Relaxed structures from a DFT study of the gas-phase ligand exchange MoH2Cp2 + Al(CH3)2Cl → MoHCp2Cl + AlH(CH3)2

They can include metastable forms and fragments. Learned potentials proposed many of the starting structures.

The reactants' complex (1 Al, 12 C, 1 Cl, 18 H and 1 Mo atoms, singlet), relaxed in ωB97X-D3(BJ):
33
pbc="F F F"
Mo 0.524 -0.182 0.741
C 0.341 -2.351 1.571
H -0.059 -2.587 2.556
C 1.696 -2.076 1.265
H 2.521 -2.074 1.975
C 1.785 -1.823 -0.142
H 2.696 -1.613 -0.699
C 0.482 -1.933 -0.709
H 0.24 -1.884 -1.767
C -0.41 -2.237 0.371
H -1.485 -2.37 0.277
C 2.196 1.064 1.681
H 2.951 0.628 2.334
C 0.978 1.653 2.103
H 0.63 1.741 3.13
C 0.277 2.083 0.944
H -0.701 2.557 0.932
C 1.077 1.806 -0.212
H 0.874 2.106 -1.237
C 2.26 1.163 0.253
H 3.083 0.832 -0.376
H -1.121 0.115 0.474
H -0.303 -0.24 2.175
Al -1.183 0.387 -1.488
C -2.517 -1.033 -1.801
H -2.126 -2.036 -2.041
H -3.117 -0.72 -2.674
H -3.223 -1.138 -0.958
C -2.003 2.177 -1.375
H -1.316 3.039 -1.366
H -2.679 2.275 -0.505
H -2.633 2.297 -2.275
Cl 0.265 0.377 -3.156
